Relaxed structures from a DFT study of S at the coincidence interface of Cu(111) with N-terminated wurtzite AlN(000-1)

They can include metastable forms and reference structures, such as a clean host or a free molecule. Learned potentials proposed many of the starting structures, and made any amorphous part.

A periodic cell (Al36Cu87N36S), relaxed in r2SCAN with the first 31 atoms held:
160
Lattice="8.849 2.1896 0 -6.3207 6.5687 0 0 0 24.7168" pbc="T T T"
N 1.268 1.197 20.802
N 4.221 1.946 20.802
N 7.165 2.668 20.793
N -0.849 3.388 20.788
N 2.096 4.128 20.802
N 5.052 4.867 20.788
N -2.939 5.585 20.788
N -0.002 6.317 20.793
N 2.95 7.044 20.793
Al 0.83 2.898 21.421
Al 3.788 3.657 21.421
Al -4.21 4.382 21.43
Al 6.73 4.368 21.43
Al -1.256 5.09 21.43
Al 1.677 5.837 21.444
Al -3.354 7.285 21.421
Al -0.411 8.023 21.444
Al 2.526 8.738 21.444
Cu -1.247 3.169 23.728
Cu 5.062 5.321 23.728
Cu -2.551 5.35 23.728
Cu -0.003 0.985 23.821
Cu 6.315 3.136 23.768
Cu 0.018 5.347 23.768
Cu 2.548 5.335 23.821
Cu -5.069 5.356 23.768
Cu -1.281 7.52 23.821
Cu 1.264 7.533 23.75
Cu 2.514 0.971 23.884
Cu 3.793 3.137 23.884
Cu 1.278 3.162 23.884
Cu -3.794 4.602 1.119
Cu -1.26 4.615 1.123
Cu 6.334 4.606 1.118
Cu -0.003 2.424 1.174
Cu 2.533 2.418 1.212
Cu 5.076 2.41 1.186
Cu 7.59 2.412 1.163
Cu 1.269 4.623 1.187
Cu 3.804 4.612 1.172
Cu -5.065 6.79 1.187
Cu -2.523 6.787 1.17
Cu 0.013 6.799 1.161
Cu 2.527 6.802 1.162
Cu -1.261 1.688 3.216
Cu 1.267 1.683 3.236
Cu 3.807 1.68 3.228
Cu 6.334 1.681 3.228
Cu -2.516 3.875 3.192
Cu 0.001 3.877 3.222
Cu 2.538 3.879 3.235
Cu 5.074 3.882 3.213
Cu -3.775 6.055 3.216
Cu -1.248 6.058 3.216
Cu 1.274 6.067 3.231
Cu 3.807 6.071 3.212
Cu 2.536 8.251 3.229
Cu 0.011 0.949 5.281
Cu 2.541 0.947 5.28
Cu -1.252 3.141 5.292
Cu 1.279 3.146 5.286
Cu 3.814 3.135 5.275
Cu 6.335 3.138 5.285
Cu -5.036 5.331 5.286
Cu -2.509 5.322 5.283
Cu 0.015 5.334 5.294
Cu 2.55 5.335 5.275
Cu 5.074 5.328 5.28
Cu -1.252 7.518 5.28
Cu 1.281 7.523 5.29
Cu 0.048 2.397 7.326
Cu 2.547 2.402 7.343
Cu 5.082 2.402 7.345
Cu -3.771 4.581 7.35
Cu 1.294 4.61 7.324
Cu 3.803 4.572 7.324
Cu -5.037 6.772 7.346
Cu -2.522 6.786 7.332
Cu 0.02 6.823 7.34
Cu 2.547 6.778 7.341
Cu 7.624 2.416 7.352
Cu -1.244 4.603 7.352
Cu 6.348 4.585 7.353
Cu 1.346 1.565 9.424
Cu -1.152 1.683 9.411
Cu 3.819 1.738 9.428
Cu 2.532 3.857 9.417
Cu 5.104 3.882 9.41
Cu -3.754 5.987 9.424
Cu 3.787 6.001 9.383
Cu 1.26 6.089 9.434
Cu -1.284 6.229 9.412
Cu 2.573 8.175 9.438
Cu 6.404 1.764 9.455
Cu -2.541 3.838 9.46
S -0.122 4.15 9.673
Cu 0.06 0.763 11.429
Cu 2.681 0.831 11.421
Cu 0.963 3.115 11.384
Cu 3.825 3.312 11.422
Cu 6.441 4.405 11.409
Cu -3.955 4.461 11.413
Cu -1.312 4.864 11.449
Cu 2.51 5.408 11.444
Cu -1.145 7.695 11.443
Cu 1.27 7.482 11.558
N 8.808 2.197 13.248
N 1.706 5.856 13.216
N 0.834 2.917 13.302
N 3.784 3.636 13.325
N -4.216 4.382 13.31
N 6.713 4.369 13.303
N -1.279 5.089 13.328
N -3.389 7.293 13.331
N -0.43 7.985 13.251
Al 7.123 2.67 13.844
Al 0.004 6.287 13.842
Al 2.959 7.076 13.844
Al 1.246 1.214 13.873
Al 4.203 1.931 13.883
Al -0.861 3.38 13.86
Al 2.097 4.135 13.861
Al 5.037 4.868 13.868
Al -2.956 5.594 13.874
N 1.249 1.208 15.782
N 4.21 1.935 15.788
N 7.145 2.661 15.762
N -0.852 3.388 15.779
N 2.096 4.134 15.773
N 5.042 4.861 15.785
N -2.954 5.591 15.79
N 0.004 6.31 15.759
N 2.94 7.058 15.761
Al 8.832 2.185 16.372
Al 0.833 2.914 16.375
Al 3.783 3.642 16.373
Al 6.728 4.366 16.367
Al -1.266 5.096 16.363
Al 1.685 5.837 16.373
Al 4.626 6.567 16.369
Al -3.382 7.29 16.377
Al -0.426 8.009 16.373
N 0.839 2.91 18.287
N 3.785 3.641 18.287
N 6.733 4.366 18.279
N -1.263 5.098 18.277
N 1.684 5.832 18.282
N 4.629 6.565 18.28
N -3.375 7.292 18.29
N -0.425 8.015 18.282
N 2.52 8.751 18.282
Al 1.259 1.205 18.885
Al 4.213 1.939 18.884
Al 7.156 2.666 18.882
Al -0.851 3.393 18.874
Al 2.1 4.129 18.886
Al 5.05 4.862 18.873
Al -2.948 5.586 18.873
Al -0.002 6.314 18.882
Al 2.946 7.05 18.883

A periodic cell (Al36Cu87N36S), relaxed in r2SCAN with the first 31 atoms held:
160
Lattice="8.849 2.1896 0 -6.3207 6.5687 0 0 0 24.7168" pbc="T T T"
N 1.268 1.197 20.802
N 4.221 1.946 20.802
N 7.165 2.668 20.793
N -0.849 3.388 20.788
N 2.096 4.128 20.802
N 5.052 4.867 20.788
N -2.939 5.585 20.788
N -0.002 6.317 20.793
N 2.95 7.044 20.793
Al 0.83 2.898 21.421
Al 3.788 3.657 21.421
Al -4.21 4.382 21.43
Al 6.73 4.368 21.43
Al -1.256 5.09 21.43
Al 1.677 5.837 21.444
Al -3.354 7.285 21.421
Al -0.411 8.023 21.444
Al 2.526 8.738 21.444
Cu -1.247 3.169 23.728
Cu 5.062 5.321 23.728
Cu -2.551 5.35 23.728
Cu -0.003 0.985 23.821
Cu 6.315 3.136 23.768
Cu 0.018 5.347 23.768
Cu 2.548 5.335 23.821
Cu -5.069 5.356 23.768
Cu -1.281 7.52 23.821
Cu 1.264 7.533 23.75
Cu 2.514 0.971 23.884
Cu 3.793 3.137 23.884
Cu 1.278 3.162 23.884
Cu -3.793 4.605 1.119
Cu -1.258 4.618 1.121
Cu 6.337 4.607 1.119
Cu 0.001 2.425 1.174
Cu 2.536 2.419 1.214
Cu 5.078 2.409 1.185
Cu 7.588 2.41 1.161
Cu 1.272 4.626 1.185
Cu 3.809 4.614 1.172
Cu -5.067 6.79 1.187
Cu -2.523 6.788 1.174
Cu 0.012 6.799 1.166
Cu 2.528 6.803 1.164
Cu -1.258 1.682 3.206
Cu 1.274 1.682 3.237
Cu 3.812 1.681 3.237
Cu 6.334 1.68 3.235
Cu -2.516 3.881 3.188
Cu 0.007 3.879 3.215
Cu 2.544 3.886 3.231
Cu 5.076 3.88 3.212
Cu -3.778 6.059 3.219
Cu -1.249 6.061 3.223
Cu 1.276 6.068 3.235
Cu 3.809 6.074 3.213
Cu 2.531 8.252 3.234
Cu 2.549 0.947 5.291
Cu 0.019 0.953 5.288
Cu -1.246 3.135 5.256
Cu 1.292 3.149 5.279
Cu 3.818 3.144 5.276
Cu 6.342 3.143 5.282
Cu -5.044 5.333 5.288
Cu -2.514 5.329 5.288
Cu 0.018 5.329 5.293
Cu 2.552 5.338 5.286
Cu 5.077 5.334 5.273
Cu -1.248 7.519 5.306
Cu 1.277 7.52 5.3
Cu 0.05 2.422 7.322
Cu 2.569 2.403 7.337
Cu 7.629 2.409 7.346
Cu -3.79 4.587 7.348
Cu -1.253 4.568 7.311
Cu 3.812 4.585 7.326
Cu 6.358 4.601 7.334
Cu 2.533 6.785 7.349
Cu 5.098 2.431 7.351
Cu 1.29 4.601 7.354
Cu -5.026 6.784 7.359
Cu -2.517 6.78 7.357
Cu 0.014 6.793 7.352
Cu -1.165 1.721 9.375
Cu 1.327 1.663 9.421
Cu 3.831 1.76 9.441
Cu -2.557 3.829 9.419
Cu -0.008 3.871 9.402
Cu 2.515 3.873 9.429
Cu 5.109 3.896 9.419
Cu 3.758 6.022 9.387
Cu 2.613 8.229 9.444
Cu 6.473 1.821 9.474
Cu -3.766 6.013 9.456
Cu 1.255 6.092 9.452
S -1.163 6.304 9.619
Cu 0.01 0.9 11.427
Cu 2.629 0.924 11.44
Cu 1.126 3.11 11.417
Cu 3.87 3.32 11.43
Cu -3.977 4.403 11.408
Cu 6.557 4.551 11.398
Cu -1.372 4.945 11.376
Cu 2.417 5.34 11.444
Cu -1.045 7.659 11.469
Cu 1.45 7.533 11.569
N 8.797 2.194 13.224
N 1.706 5.859 13.228
N 0.836 2.918 13.32
N 3.781 3.64 13.331
N -4.215 4.381 13.309
N 6.716 4.37 13.301
N -1.273 5.081 13.289
N -3.395 7.29 13.329
N -0.448 7.992 13.272
Al 7.116 2.672 13.841
Al 0 6.285 13.833
Al 2.964 7.075 13.848
Al 1.237 1.207 13.876
Al 4.19 1.934 13.891
Al -0.86 3.385 13.852
Al 2.098 4.138 13.877
Al 5.04 4.866 13.865
Al -2.949 5.589 13.859
N 1.245 1.204 15.783
N 4.204 1.936 15.793
N 7.144 2.66 15.76
N -0.853 3.391 15.776
N 2.097 4.136 15.783
N 5.043 4.861 15.784
N -2.951 5.591 15.779
N 0.001 6.31 15.754
N 2.94 7.06 15.761
Al 8.828 2.184 16.375
Al 0.831 2.913 16.373
Al 3.784 3.644 16.378
Al 6.729 4.367 16.364
Al -1.267 5.096 16.364
Al 1.682 5.839 16.373
Al 4.628 6.567 16.365
Al -3.384 7.287 16.377
Al -0.429 8.009 16.37
N 0.839 2.909 18.286
N 3.785 3.642 18.29
N 6.734 4.367 18.278
N -1.264 5.099 18.277
N 1.683 5.833 18.281
N 4.629 6.566 18.278
N -3.377 7.291 18.289
N -0.426 8.015 18.28
N 2.518 8.751 18.283
Al 1.258 1.205 18.886
Al 4.212 1.938 18.884
Al 7.155 2.666 18.882
Al -0.851 3.393 18.873
Al 2.099 4.129 18.885
Al 5.05 4.862 18.874
Al -2.949 5.586 18.874
Al -0.003 6.314 18.882
Al 2.946 7.05 18.882

A periodic cell (Al36Cu87N36S), relaxed in r2SCAN with the first 31 atoms held:
160
Lattice="8.849 2.1896 0 -6.3207 6.5687 0 0 0 24.7168" pbc="T T T"
N 1.268 1.197 20.802
N 4.221 1.946 20.802
N 7.165 2.668 20.793
N -0.849 3.388 20.788
N 2.096 4.128 20.802
N 5.052 4.867 20.788
N -2.939 5.585 20.788
N -0.002 6.317 20.793
N 2.95 7.044 20.793
Al 0.83 2.898 21.421
Al 3.788 3.657 21.421
Al -4.21 4.382 21.43
Al 6.73 4.368 21.43
Al -1.256 5.09 21.43
Al 1.677 5.837 21.444
Al -3.354 7.285 21.421
Al -0.411 8.023 21.444
Al 2.526 8.738 21.444
Cu -1.247 3.169 23.728
Cu 5.062 5.321 23.728
Cu -2.551 5.35 23.728
Cu -0.003 0.985 23.821
Cu 6.315 3.136 23.768
Cu 0.018 5.347 23.768
Cu 2.548 5.335 23.821
Cu -5.069 5.356 23.768
Cu -1.281 7.52 23.821
Cu 1.264 7.533 23.75
Cu 2.514 0.971 23.884
Cu 3.793 3.137 23.884
Cu 1.278 3.162 23.884
Cu -3.802 4.604 1.118
Cu -1.269 4.618 1.118
Cu 6.327 4.607 1.118
Cu -0.012 2.427 1.168
Cu 2.527 2.42 1.211
Cu 5.069 2.412 1.184
Cu 7.582 2.414 1.16
Cu 1.262 4.626 1.184
Cu 3.8 4.615 1.168
Cu -5.073 6.792 1.183
Cu -2.53 6.788 1.168
Cu 0.003 6.802 1.16
Cu 2.52 6.804 1.16
Cu -1.275 1.688 3.212
Cu 1.251 1.689 3.227
Cu 3.792 1.681 3.227
Cu 6.321 1.684 3.224
Cu -2.533 3.878 3.186
Cu -0.014 3.879 3.212
Cu 2.528 3.885 3.227
Cu 5.057 3.885 3.212
Cu -3.794 6.06 3.212
Cu -1.265 6.062 3.213
Cu 1.261 6.072 3.224
Cu 3.792 6.073 3.213
Cu 2.52 8.255 3.224
Cu -0.006 0.957 5.283
Cu 2.514 0.956 5.274
Cu -1.272 3.148 5.273
Cu 3.79 3.139 5.274
Cu 6.314 3.139 5.271
Cu 1.262 3.152 5.274
Cu -5.066 5.337 5.273
Cu -2.537 5.332 5.275
Cu -0.002 5.336 5.271
Cu 2.523 5.335 5.283
Cu 5.054 5.333 5.275
Cu -1.272 7.523 5.283
Cu 1.259 7.523 5.288
Cu 0.01 2.421 7.325
Cu 2.521 2.412 7.33
Cu 5.062 2.415 7.346
Cu 7.585 2.407 7.337
Cu -3.817 4.587 7.32
Cu -1.275 4.623 7.316
Cu 1.246 4.61 7.348
Cu 3.784 4.581 7.329
Cu 6.334 4.59 7.317
Cu -5.068 6.777 7.347
Cu -2.554 6.803 7.327
Cu -0.008 6.799 7.339
Cu 2.513 6.785 7.34
Cu -1.169 1.614 9.373
Cu 1.286 1.649 9.425
Cu 3.8 1.728 9.425
Cu 6.362 1.735 9.442
Cu -0.021 3.892 9.395
Cu 2.478 3.864 9.427
Cu 5.081 3.872 9.397
Cu -3.816 6.042 9.397
Cu 3.68 6.003 9.378
Cu 1.183 6.072 9.447
Cu -1.269 6.182 9.375
Cu 2.545 8.178 9.444
S -2.531 3.892 9.82
Cu 0.047 0.801 11.434
Cu 2.664 0.847 11.419
Cu 1.087 3.082 11.419
Cu 3.818 3.326 11.419
Cu -4.017 4.45 11.434
Cu 6.575 4.505 11.43
Cu -1.281 4.881 11.435
Cu 2.369 5.367 11.437
Cu -1.164 7.646 11.436
Cu 1.256 7.522 11.547
N 8.814 2.195 13.244
N 1.716 5.85 13.244
N -0.419 7.979 13.242
N 0.846 2.916 13.327
N 3.796 3.632 13.325
N -4.212 4.384 13.322
N 6.727 4.364 13.321
N -1.252 5.088 13.324
N -3.38 7.288 13.325
Al 7.13 2.663 13.848
Al 2.963 7.074 13.849
Al 1.255 1.208 13.878
Al 4.216 1.927 13.878
Al -0.845 3.381 13.871
Al 2.112 4.132 13.879
Al 5.045 4.863 13.87
Al -2.937 5.591 13.87
Al 0.018 6.288 13.851
N 1.258 1.203 15.786
N 4.219 1.932 15.786
N 7.152 2.658 15.765
N -0.844 3.388 15.787
N 2.107 4.132 15.786
N 5.05 4.86 15.786
N -2.943 5.589 15.786
N 0.011 6.31 15.767
N 2.947 7.058 15.766
Al 0.842 2.91 16.377
Al 3.794 3.639 16.377
Al 6.735 4.364 16.369
Al -1.258 5.096 16.369
Al 1.693 5.836 16.377
Al 4.634 6.566 16.368
Al -3.373 7.287 16.378
Al -0.419 8.008 16.377
Al 2.517 8.751 16.376
N 0.844 2.908 18.29
N 3.79 3.639 18.289
N 6.738 4.365 18.28
N -1.259 5.097 18.28
N 1.689 5.832 18.285
N 4.634 6.564 18.28
N -3.37 7.291 18.29
N -0.421 8.014 18.285
N 2.524 8.75 18.285
Al 1.263 1.204 18.886
Al 4.217 1.938 18.886
Al 7.16 2.666 18.883
Al -0.846 3.392 18.874
Al 2.105 4.128 18.886
Al 5.054 4.861 18.874
Al -2.944 5.585 18.874
Al 0.002 6.313 18.883
Al 2.951 7.049 18.883

A periodic cell (Al36Cu87N36S), relaxed in r2SCAN with the first 31 atoms held:
160
Lattice="8.849 2.1896 0 -6.3207 6.5687 0 0 0 24.7168" pbc="T T T"
N 1.268 1.197 20.802
N 4.221 1.946 20.802
N 7.165 2.668 20.793
N -0.849 3.388 20.788
N 2.096 4.128 20.802
N 5.052 4.867 20.788
N -2.939 5.585 20.788
N -0.002 6.317 20.793
N 2.95 7.044 20.793
Al 0.83 2.898 21.421
Al 3.788 3.657 21.421
Al -4.21 4.382 21.43
Al 6.73 4.368 21.43
Al -1.256 5.09 21.43
Al 1.677 5.837 21.444
Al -3.354 7.285 21.421
Al -0.411 8.023 21.444
Al 2.526 8.738 21.444
Cu -1.247 3.169 23.728
Cu 5.062 5.321 23.728
Cu -2.551 5.35 23.728
Cu -0.003 0.985 23.821
Cu 6.315 3.136 23.768
Cu 0.018 5.347 23.768
Cu 2.548 5.335 23.821
Cu -5.069 5.356 23.768
Cu -1.281 7.52 23.821
Cu 1.264 7.533 23.75
Cu 2.514 0.971 23.884
Cu 3.793 3.137 23.884
Cu 1.278 3.162 23.884
Cu 7.584 2.416 1.148
Cu -3.799 4.604 1.115
Cu -1.271 4.618 1.114
Cu 6.327 4.611 1.115
Cu 0.003 6.803 1.148
Cu 2.522 6.803 1.149
Cu -0.009 2.425 1.163
Cu 2.527 2.421 1.198
Cu 5.07 2.418 1.17
Cu 1.258 4.625 1.17
Cu 3.798 4.616 1.163
Cu -5.07 6.789 1.169
Cu -2.53 6.792 1.163
Cu -1.276 1.693 3.198
Cu 1.26 1.681 3.209
Cu 3.796 1.695 3.209
Cu 6.318 1.691 3.197
Cu -2.533 3.879 3.195
Cu -0.017 3.872 3.198
Cu 2.515 3.882 3.21
Cu 5.051 3.892 3.2
Cu -3.784 6.062 3.199
Cu -1.268 6.061 3.198
Cu 1.257 6.069 3.197
Cu 3.794 6.071 3.2
Cu 2.525 8.256 3.197
Cu -0.002 0.961 5.242
Cu 6.305 3.161 5.243
Cu -5.048 5.341 5.243
Cu -0.012 5.323 5.242
Cu 2.522 5.332 5.242
Cu -1.275 7.532 5.241
Cu 1.258 7.527 5.222
Cu 2.538 0.96 5.256
Cu -1.275 3.146 5.292
Cu 1.25 3.132 5.256
Cu 3.776 3.163 5.255
Cu -2.531 5.336 5.292
Cu 5.05 5.343 5.291
Cu 7.585 2.43 7.239
Cu -0.027 6.793 7.24
Cu 2.529 6.777 7.239
Cu 0.008 2.4 7.343
Cu 2.52 2.414 7.324
Cu 5.02 2.445 7.277
Cu 1.243 4.565 7.278
Cu 3.762 4.597 7.344
Cu -5.027 6.802 7.277
Cu -2.532 6.816 7.344
Cu -3.809 4.602 7.361
Cu -1.269 4.612 7.362
Cu 6.318 4.597 7.361
Cu 6.275 1.752 9.193
Cu 1.213 5.994 9.196
Cu 2.599 8.247 9.193
Cu 1.306 1.63 9.429
Cu -1.204 1.692 9.409
Cu 3.806 1.753 9.429
Cu -2.536 3.874 9.443
Cu -0.038 3.877 9.447
Cu 2.451 3.854 9.43
Cu 5.071 3.896 9.445
Cu -3.791 6.034 9.444
Cu 3.759 5.997 9.412
Cu -1.316 6.117 9.409
S 1.256 7.524 10.826
Cu 0.281 0.382 11.433
Cu 5.403 1.484 11.435
Cu -3.919 4.5 11.421
Cu 6.474 4.562 11.42
Cu -1.308 4.769 11.421
Cu 1.898 5.379 11.435
Cu 2.827 0.855 11.455
Cu 1.029 2.933 11.454
Cu 3.722 3.456 11.455
N 0.01 0.019 13.331
N -4.206 4.379 13.304
N 6.727 4.369 13.303
N -1.259 5.084 13.303
N 1.706 5.801 13.331
N -0.455 8.011 13.331
N 0.849 2.908 13.363
N 3.788 3.631 13.364
N -3.376 7.292 13.364
Al 7.151 2.66 13.838
Al 0.009 6.305 13.839
Al 2.952 7.056 13.84
Al 1.265 1.21 13.925
Al 4.207 1.933 13.926
Al -0.845 3.381 13.873
Al 2.11 4.119 13.926
Al 5.045 4.862 13.874
Al -2.938 5.588 13.875
N 1.266 1.208 15.829
N 4.21 1.936 15.83
N 7.158 2.664 15.775
N -0.845 3.389 15.794
N 2.107 4.121 15.83
N 5.051 4.859 15.794
N -2.944 5.586 15.795
N 0.003 6.31 15.775
N 2.951 7.049 15.776
Al 0.838 2.909 16.398
Al 3.794 3.642 16.398
Al 6.737 4.363 16.371
Al -1.258 5.096 16.371
Al 1.687 5.835 16.371
Al 4.633 6.564 16.371
Al -3.37 7.283 16.398
Al -0.417 8.012 16.371
Al 2.521 8.746 16.371
N 0.84 2.908 18.309
N 3.792 3.642 18.309
N 6.738 4.366 18.288
N -1.26 5.096 18.288
N 1.687 5.832 18.291
N 4.635 6.564 18.288
N -3.369 7.287 18.309
N -0.419 8.015 18.29
N 2.524 8.748 18.29
Al 1.262 1.201 18.883
Al 4.219 1.937 18.882
Al 7.161 2.664 18.877
Al -0.849 3.392 18.874
Al 2.103 4.13 18.882
Al 5.056 4.862 18.874
Al -2.944 5.582 18.874
Al 0.002 6.314 18.877
Al 2.949 7.048 18.877

A periodic cell (Al36Cu87N36S), relaxed in r2SCAN with the first 31 atoms held:
160
Lattice="8.849 2.1896 0 -6.3207 6.5687 0 0 0 24.7168" pbc="T T T"
N 1.268 1.197 20.802
N 4.221 1.946 20.802
N 7.165 2.668 20.793
N -0.849 3.388 20.788
N 2.096 4.128 20.802
N 5.052 4.867 20.788
N -2.939 5.585 20.788
N -0.002 6.317 20.793
N 2.95 7.044 20.793
Al 0.83 2.898 21.421
Al 3.788 3.657 21.421
Al -4.21 4.382 21.43
Al 6.73 4.368 21.43
Al -1.256 5.09 21.43
Al 1.677 5.837 21.444
Al -3.354 7.285 21.421
Al -0.411 8.023 21.444
Al 2.526 8.738 21.444
Cu -1.247 3.169 23.728
Cu 5.062 5.321 23.728
Cu -2.551 5.35 23.728
Cu -0.003 0.985 23.821
Cu 6.315 3.136 23.768
Cu 0.018 5.347 23.768
Cu 2.548 5.335 23.821
Cu -5.069 5.356 23.768
Cu -1.281 7.52 23.821
Cu 1.264 7.533 23.75
Cu 2.514 0.971 23.884
Cu 3.793 3.137 23.884
Cu 1.278 3.162 23.884
Cu -3.8 4.608 1.117
Cu -1.266 4.622 1.114
Cu 6.326 4.607 1.115
Cu -0.01 2.426 1.169
Cu 2.529 2.422 1.211
Cu 5.07 2.412 1.185
Cu 7.581 2.413 1.16
Cu 1.266 4.627 1.184
Cu 3.802 4.615 1.169
Cu -5.072 6.793 1.181
Cu -2.529 6.793 1.171
Cu 0.006 6.804 1.16
Cu 2.523 6.805 1.162
Cu -1.277 1.69 3.209
Cu 1.256 1.691 3.228
Cu 3.798 1.688 3.234
Cu 6.322 1.686 3.231
Cu -2.528 3.879 3.175
Cu -0.012 3.882 3.205
Cu 2.531 3.889 3.232
Cu 5.059 3.884 3.215
Cu -3.792 6.066 3.212
Cu -1.261 6.065 3.212
Cu 1.264 6.076 3.225
Cu 3.796 6.075 3.209
Cu 2.524 8.259 3.222
Cu -0.01 0.962 5.276
Cu 2.52 0.959 5.275
Cu -1.267 3.15 5.276
Cu 3.798 3.148 5.287
Cu 6.316 3.146 5.284
Cu 1.259 3.161 5.262
Cu -5.061 5.339 5.28
Cu -2.532 5.322 5.258
Cu 0.003 5.336 5.276
Cu 2.532 5.347 5.281
Cu 5.062 5.34 5.271
Cu -1.264 7.52 5.287
Cu 1.268 7.53 5.285
Cu 0.021 2.434 7.322
Cu 2.512 2.422 7.311
Cu 5.057 2.406 7.345
Cu 7.594 2.42 7.333
Cu -3.805 4.589 7.335
Cu -1.271 4.622 7.336
Cu 1.264 4.614 7.345
Cu 3.793 4.596 7.328
Cu 6.338 4.604 7.344
Cu -5.064 6.794 7.34
Cu -2.559 6.775 7.29
Cu 0.006 6.798 7.333
Cu 2.519 6.79 7.347
Cu -1.181 1.703 9.384
Cu 1.276 1.67 9.407
Cu 6.464 1.734 9.431
Cu -2.519 3.897 9.436
Cu -0.042 3.921 9.414
Cu 2.455 3.9 9.415
Cu 5.143 3.949 9.419
Cu -3.837 5.973 9.394
Cu 3.748 6.002 9.4
Cu -1.292 6.121 9.361
Cu 2.577 8.216 9.432
Cu 1.212 6.086 9.457
S 4.054 1.814 9.774
Cu 0.067 0.849 11.423
Cu 2.692 0.811 11.409
Cu -2.254 2.394 11.408
Cu 1.047 3.12 11.417
Cu -3.959 4.463 11.406
Cu -1.314 4.854 11.403
Cu 2.4 5.343 11.442
Cu 3.84 3.338 11.459
Cu -1.031 7.656 11.493
Cu 1.406 7.52 11.559
N 8.807 2.186 13.224
N 1.721 5.851 13.238
N 0.846 2.914 13.327
N 3.794 3.636 13.341
N -4.201 4.379 13.308
N 6.728 4.368 13.306
N -1.256 5.085 13.305
N -3.389 7.284 13.329
N -0.426 7.976 13.291
Al 7.13 2.668 13.845
Al 2.975 7.07 13.847
Al 1.249 1.201 13.871
Al 4.203 1.922 13.894
Al -0.848 3.384 13.865
Al 2.108 4.133 13.883
Al 5.053 4.867 13.868
Al -2.936 5.587 13.864
Al 0.019 6.277 13.851
N 1.253 1.201 15.782
N 4.213 1.932 15.795
N 7.153 2.659 15.763
N -0.845 3.388 15.783
N 2.106 4.131 15.788
N 5.05 4.858 15.786
N -2.943 5.588 15.785
N 0.012 6.305 15.768
N 2.949 7.056 15.763
Al 0.839 2.909 16.376
Al 3.793 3.64 16.381
Al 6.736 4.364 16.368
Al -1.259 5.094 16.37
Al 1.693 5.835 16.378
Al 4.636 6.565 16.368
Al -3.378 7.284 16.378
Al -0.42 8.006 16.372
Al 2.516 8.749 16.376
N 0.843 2.907 18.288
N 3.79 3.64 18.291
N 6.737 4.365 18.28
N -1.26 5.097 18.281
N 1.689 5.832 18.286
N 4.633 6.564 18.28
N -3.373 7.29 18.29
N -0.421 8.014 18.283
N 2.523 8.749 18.284
Al 1.262 1.203 18.887
Al 4.216 1.937 18.885
Al 7.159 2.665 18.883
Al -0.847 3.391 18.875
Al 2.104 4.127 18.886
Al 5.054 4.861 18.875
Al -2.945 5.585 18.875
Al 0.002 6.313 18.883
Al 2.951 7.048 18.884
